Relaxed surfaces of Ge2S3 (P-31m)

Miller indices refer to the conventional cell with roughly a = 6.2 Å, c = 7.2 Å. A slab's termination, or an adsorbate's site, needn't be the most stable one. Unless it was free, the lattice is the bulk crystal's, which may come from another functional.

A (0001) slab (8 Ge and 12 S atoms), relaxed in r2SCAN:
20
Lattice="6.2183 0 0 -3.1092 5.3852 0 0 0 25.8532" pbc="T T F"
S 4.107 0 6.934
S 1.056 1.829 6.934
S -2.053 3.557 6.934
Ge 3.109 1.795 7.806
Ge 0 3.59 7.806
Ge 3.109 1.795 10.252
Ge 0 3.59 10.252
S 2.104 0 11.118
S -1.052 1.822 11.118
S 2.057 3.563 11.118
S 4.114 0 14.735
S 1.052 1.822 14.735
S -2.057 3.563 14.735
Ge 3.109 1.795 15.601
Ge 0 3.59 15.601
Ge 3.109 1.795 18.047
Ge 0 3.59 18.047
S 2.111 0 18.919
S -1.056 1.829 18.919
S 2.053 3.557 18.919
